Relaxed structures: Fm-3m SnTe(111) on P63/m Si3N4(10-10)

4 cells of SnTe(111) on 3 of Si3N4(10-10), with [11-2] along [1-210]; the film is strained by −2.1% and −2.8% in the plane and +3.0% along its normal. The learned potential PET-MAD placed the film on the substrate, for up to three pairs of terminations. DFT then relaxed up to 6 Å on each side of the interface, with the rest of the substrate held and the rest of the film rigid, and the same atoms of each slab alone.

The interface (72 N, 54 Si, 28 Sn and 28 Te atoms), relaxed in r2SCAN+rVV10:
182
Lattice="0 7.5971 0 -8.7082 0 0 0 0 60.48" pbc="T T F"
N -6.529 3.792 7.553
N -3.626 3.792 7.553
N -0.723 3.792 7.553
N -6.533 6.566 7.671
N -3.63 6.566 7.671
N -0.727 6.566 7.671
Si -7.984 7.366 7.732
Si -5.082 7.366 7.732
Si -2.179 7.366 7.732
N -7.983 1.39 7.854
N -5.08 1.39 7.854
N -2.178 1.39 7.854
Si -6.531 2.332 8.259
Si -3.629 2.332 8.259
Si -0.726 2.332 8.259
Si -6.53 5.009 8.627
Si -3.628 5.009 8.627
Si -0.725 5.009 8.627
N -7.982 5.274 9.582
N -5.079 5.274 9.582
N -2.177 5.274 9.582
N -6.531 2.349 10.016
N -3.628 2.349 10.016
N -0.725 2.349 10.016
Si -7.982 2.409 10.958
Si -5.079 2.409 10.958
Si -2.177 2.409 10.958
Si -7.984 5.399 11.318
Si -5.081 5.399 11.318
Si -2.179 5.399 11.318
N -6.533 6.233 11.761
N -3.63 6.233 11.761
N -0.728 6.233 11.761
N -7.983 1.015 11.977
N -5.08 1.015 11.977
N -2.177 1.015 11.977
N -7.983 3.803 11.982
N -5.08 3.803 11.982
N -2.177 3.803 11.982
Si -6.531 0.215 12.469
Si -3.628 0.215 12.469
Si -0.726 0.215 12.469
Si -7.982 3.583 13.705
Si -5.08 3.583 13.705
Si -2.177 3.583 13.705
N -6.531 0 14.184
N -3.628 0 14.184
N -0.726 0 14.184
N -6.531 2.776 14.204
N -3.628 2.776 14.204
N -0.726 2.776 14.204
N -7.982 5.169 14.405
N -5.08 5.169 14.405
N -2.177 5.169 14.405
Si -6.531 6.005 14.855
Si -3.628 6.005 14.855
Si -0.726 6.005 14.855
Si -6.531 1.377 15.227
Si -3.628 1.377 15.227
Si -0.726 1.377 15.227
N -7.982 1.406 16.176
N -5.08 1.406 16.176
N -2.177 1.406 16.176
N -6.531 6.191 16.578
N -3.628 6.191 16.578
N -0.726 6.191 16.578
Si -7.982 6.22 17.526
Si -5.08 6.22 17.526
Si -2.177 6.22 17.526
Si -7.982 1.592 17.899
Si -5.08 1.592 17.899
Si -2.177 1.592 17.899
N -6.531 2.428 18.348
N -3.628 2.428 18.348
N -0.726 2.428 18.348
N -7.982 4.821 18.549
N -5.08 4.821 18.549
N -2.177 4.821 18.549
N -7.982 0 18.57
N -5.08 0 18.57
N -2.177 0 18.57
Si -6.531 4.014 19.049
Si -3.628 4.014 19.049
Si -0.726 4.014 19.049
Si -7.982 7.382 20.284
Si -5.08 7.382 20.284
Si -2.177 7.382 20.284
N -6.53 3.806 20.779
N -3.633 3.819 20.764
N -0.724 3.819 20.759
N -6.529 6.579 20.801
N -3.63 6.582 20.811
N -0.727 6.584 20.801
N -7.979 1.382 20.939
N -5.084 1.381 20.936
N -2.182 1.386 20.952
Si -6.529 2.198 21.419
Si -3.644 2.214 21.392
Si -0.718 2.213 21.379
Si -6.529 5.183 21.833
Si -3.635 5.179 21.838
Si -0.724 5.184 21.825
N -7.98 5.233 22.785
N -5.086 5.209 22.816
N -2.176 5.198 22.788
N -6.526 2.283 23.147
N -3.674 2.398 23.104
N -0.699 2.395 23.087
Si -2.179 2.364 23.969
Si -5.083 2.349 24.109
Si -7.992 2.353 24.073
Si -7.988 5.231 24.527
Si -2.164 5.191 24.53
N -2.191 0.777 24.634
Si -5.085 5.2 24.571
N -5.057 0.838 25.05
N -8.014 0.851 25.016
N -0.727 6.04 25.042
N -2.164 3.604 25.122
N -7.959 3.658 25.13
N -6.536 6.046 25.116
N -3.622 6.003 25.08
N -5.102 3.626 25.244
Si -3.558 0.08 25.414
Si -0.804 0.103 25.399
Si -6.545 0.107 25.608
Sn -6.733 3.591 26.885
Sn -2.988 3.359 27.046
Te -2.175 0.368 27.638
Te -6.677 0.682 28.087
Te -0.597 4.689 28.752
Te -4.846 5.108 29.062
Sn -0.49 2.362 30.515
Sn -4.786 2.493 30.51
Sn -7.077 6.223 30.546
Sn -2.57 6.14 30.62
Te -7.01 3.511 32.243
Te -2.611 3.581 32.361
Te -4.872 7.346 32.602
Te -0.501 7.366 32.764
Sn -7.021 1.054 34.409
Sn -2.666 1.054 34.409
Sn -4.843 4.853 34.409
Sn -0.489 4.853 34.409
Te -4.843 2.321 36.294
Te -0.489 2.321 36.294
Te -7.021 6.119 36.294
Te -2.666 6.119 36.294
Sn -7.021 3.587 38.178
Sn -2.666 3.587 38.178
Sn -4.843 7.385 38.178
Sn -0.489 7.385 38.178
Te -7.021 1.054 40.062
Te -2.666 1.054 40.062
Te -4.843 4.853 40.062
Te -0.489 4.853 40.062
Sn -4.843 2.321 41.946
Sn -0.489 2.321 41.946
Sn -7.021 6.119 41.946
Sn -2.666 6.119 41.946
Te -7.021 3.587 43.831
Te -2.666 3.587 43.831
Te -4.843 7.385 43.831
Te -0.489 7.385 43.831
Sn -7.021 1.054 45.715
Sn -2.666 1.054 45.715
Sn -4.843 4.853 45.715
Sn -0.489 4.853 45.715
Te -4.848 2.308 47.562
Te -0.494 2.308 47.562
Te -7.022 6.136 47.65
Te -2.668 6.136 47.65
Sn -4.836 7.442 49.337
Sn -0.482 7.442 49.337
Sn -7.024 3.659 49.678
Sn -2.67 3.659 49.678
Te -4.853 4.861 51.397
Te -0.498 4.861 51.397
Te -7.02 1.069 51.483
Te -2.666 1.069 51.483
Sn -4.836 2.417 52.975
Sn -0.482 2.417 52.975

The strained slab of Fm-3m SnTe(111) alone (28 Sn and 28 Te atoms), relaxed in r2SCAN+rVV10:
56
Lattice="0 7.5971 0 -8.7082 0 0 0 0 40.32" pbc="T T F"
Sn -7.033 3.503 7.373
Sn -2.679 3.503 7.373
Te -4.856 4.905 8.809
Te -0.501 4.905 8.809
Te -7.032 1.006 8.863
Te -2.678 1.006 8.863
Sn -4.855 2.271 10.574
Sn -0.501 2.271 10.574
Sn -7.032 6.098 10.941
Sn -2.678 6.098 10.941
Te -4.855 7.423 12.607
Te -0.501 7.423 12.607
Te -7.032 3.584 12.661
Te -2.678 3.584 12.661
Sn -7.032 1.064 14.508
Sn -2.678 1.064 14.508
Sn -4.855 4.862 14.508
Sn -0.501 4.862 14.508
Te -4.855 2.33 16.392
Te -0.501 2.33 16.392
Te -7.032 6.129 16.392
Te -2.678 6.129 16.392
Sn -7.032 3.596 18.276
Sn -2.678 3.596 18.276
Sn -4.855 7.395 18.276
Sn -0.501 7.395 18.276
Te -7.032 1.064 20.16
Te -2.678 1.064 20.16
Te -4.855 4.862 20.16
Te -0.501 4.862 20.16
Sn -4.855 2.33 22.045
Sn -0.501 2.33 22.045
Sn -7.032 6.129 22.045
Sn -2.678 6.129 22.045
Te -7.032 3.596 23.929
Te -2.678 3.596 23.929
Te -4.855 7.395 23.929
Te -0.501 7.395 23.929
Sn -7.032 1.064 25.813
Sn -2.678 1.064 25.813
Sn -4.855 4.862 25.813
Sn -0.501 4.862 25.813
Te -4.859 2.318 27.66
Te -0.505 2.318 27.66
Te -7.034 6.145 27.748
Te -2.679 6.145 27.748
Sn -4.847 7.452 29.435
Sn -0.493 7.452 29.435
Sn -7.035 3.668 29.776
Sn -2.681 3.668 29.776
Te -4.864 4.871 31.495
Te -0.51 4.871 31.495
Te -7.031 1.078 31.581
Te -2.677 1.078 31.581
Sn -4.848 2.426 33.073
Sn -0.494 2.426 33.073
